Relaxed structures: Fm-3m Cu(111) on P42/ncm AuI(001)

10 cells of Cu(111) on 3 of AuI(001), with [1-21] along [100]; the film is strained by +1.7% and −2.1% in the plane and +0.2% along its normal. The learned potential PET-MAD placed the film on the substrate, for up to three pairs of terminations. DFT then relaxed up to 6 Å on each side of the interface, with the rest of the substrate held and the rest of the film rigid, and the same atoms of each slab alone.

The interface (Au18Cu60I18), relaxed in r2SCAN+rVV10:
96
Lattice="4.2777 0 0 0 12.8331 0 0 0 44.8" pbc="T T F"
I 0 2.143 6.87
I 0 6.42 6.87
I 0 10.698 6.87
Au 1.066 1.072 9.035
Au 3.212 3.21 9.036
Au 1.066 5.349 9.035
Au 3.212 7.488 9.036
Au 1.066 9.627 9.035
Au 3.212 11.765 9.036
I 2.139 0 11.196
I 2.139 4.278 11.196
I 2.139 8.555 11.196
I 0 2.139 13.903
I 0 6.417 13.903
I 0 10.694 13.903
Au 3.208 1.069 16.049
Au 1.069 3.208 16.049
Au 3.208 5.347 16.049
Au 1.069 7.486 16.049
Au 3.208 9.625 16.049
Au 1.069 11.764 16.049
I 2.139 0 18.195
I 2.139 4.278 18.195
I 2.139 8.555 18.195
I 4.219 6.471 20.772
I 0.068 10.659 20.778
I 0.008 2.148 21.017
Au 1.3 0.912 22.968
Au 3.003 3.394 22.968
Au 0.948 5.41 22.979
Au 3.147 7.502 22.968
Au 1.16 9.64 22.97
Au 3.354 11.735 22.985
I 2.54 0.099 25.243
I 1.782 4.236 25.239
I 2.169 8.582 25.213
Cu 1.076 0.261 27.789
Cu 3.223 1.556 27.794
Cu 1.078 2.826 27.79
Cu 3.227 4.122 27.791
Cu 1.079 5.415 27.799
Cu 3.225 6.685 27.822
Cu 1.075 7.961 27.787
Cu 3.227 9.257 27.79
Cu 1.076 10.532 27.822
Cu 3.223 11.802 27.8
Cu 2.563 0.268 29.834
Cu 0.427 1.55 29.82
Cu 2.565 2.837 29.824
Cu 0.425 4.119 29.826
Cu 2.564 5.398 29.838
Cu 0.43 6.686 29.828
Cu 2.561 7.973 29.836
Cu 0.422 9.246 29.831
Cu 2.565 10.534 29.835
Cu 0.426 11.824 29.832
Cu 4.066 0.272 31.879
Cu 1.926 1.554 31.878
Cu 4.066 2.834 31.875
Cu 1.927 4.116 31.881
Cu 4.067 5.402 31.879
Cu 1.927 6.685 31.884
Cu 4.066 7.966 31.88
Cu 1.926 9.253 31.884
Cu 4.067 10.537 31.879
Cu 1.927 11.819 31.882
Cu 1.256 0.269 33.941
Cu 3.395 1.552 33.941
Cu 1.256 2.835 33.941
Cu 3.395 4.119 33.941
Cu 1.256 5.402 33.941
Cu 3.395 6.685 33.941
Cu 1.256 7.968 33.941
Cu 3.395 9.252 33.941
Cu 1.256 10.535 33.941
Cu 3.395 11.818 33.941
Cu 2.707 0.264 35.975
Cu 0.569 1.547 35.975
Cu 2.707 2.83 35.975
Cu 0.569 4.114 35.975
Cu 2.707 5.397 35.975
Cu 0.569 6.68 35.975
Cu 2.707 7.964 35.975
Cu 0.569 9.247 35.975
Cu 2.707 10.53 35.975
Cu 0.569 11.814 35.975
Cu 4.164 0.264 38.004
Cu 2.025 1.547 38.004
Cu 4.164 2.831 38.004
Cu 2.025 4.114 38.004
Cu 4.164 5.397 38.004
Cu 2.025 6.681 38.004
Cu 4.164 7.964 38.004
Cu 2.025 9.247 38.004
Cu 4.164 10.53 38.004
Cu 2.025 11.814 38.004

The strained slab of Fm-3m Cu(111) alone (Cu60), relaxed in r2SCAN+rVV10:
60
Lattice="4.2777 0 0 0 12.8331 0 0 0 24" pbc="T T F"
Cu 1.083 0.272 6.882
Cu 3.222 1.555 6.882
Cu 1.083 2.839 6.882
Cu 3.222 4.122 6.882
Cu 1.083 5.406 6.882
Cu 3.222 6.689 6.882
Cu 1.084 7.972 6.882
Cu 3.222 9.255 6.882
Cu 1.083 10.539 6.882
Cu 3.222 11.822 6.882
Cu 2.565 0.272 8.918
Cu 0.426 1.555 8.918
Cu 2.564 2.838 8.918
Cu 0.425 4.122 8.918
Cu 2.564 5.405 8.918
Cu 0.425 6.688 8.918
Cu 2.564 7.971 8.918
Cu 0.425 9.255 8.918
Cu 2.564 10.538 8.918
Cu 0.426 11.821 8.918
Cu 4.061 0.272 10.965
Cu 1.922 1.555 10.965
Cu 4.06 2.838 10.965
Cu 1.921 4.122 10.965
Cu 4.06 5.405 10.965
Cu 1.921 6.688 10.965
Cu 4.06 7.971 10.965
Cu 1.921 9.255 10.965
Cu 4.06 10.538 10.964
Cu 1.921 11.821 10.965
Cu 1.248 0.272 13.021
Cu 3.386 1.555 13.021
Cu 1.248 2.838 13.021
Cu 3.386 4.122 13.021
Cu 1.248 5.405 13.021
Cu 3.386 6.688 13.021
Cu 1.248 7.971 13.021
Cu 3.386 9.255 13.021
Cu 1.248 10.538 13.021
Cu 3.386 11.821 13.021
Cu 2.699 0.267 15.055
Cu 0.56 1.55 15.055
Cu 2.699 2.833 15.055
Cu 0.56 4.117 15.055
Cu 2.699 5.4 15.055
Cu 0.56 6.683 15.055
Cu 2.699 7.967 15.055
Cu 0.56 9.25 15.055
Cu 2.699 10.533 15.055
Cu 0.56 11.817 15.055
Cu 4.155 0.267 17.083
Cu 2.016 1.55 17.083
Cu 4.155 2.834 17.083
Cu 2.016 4.117 17.083
Cu 4.155 5.4 17.083
Cu 2.016 6.684 17.083
Cu 4.155 7.967 17.083
Cu 2.016 9.25 17.083
Cu 4.155 10.533 17.083
Cu 2.016 11.817 17.083
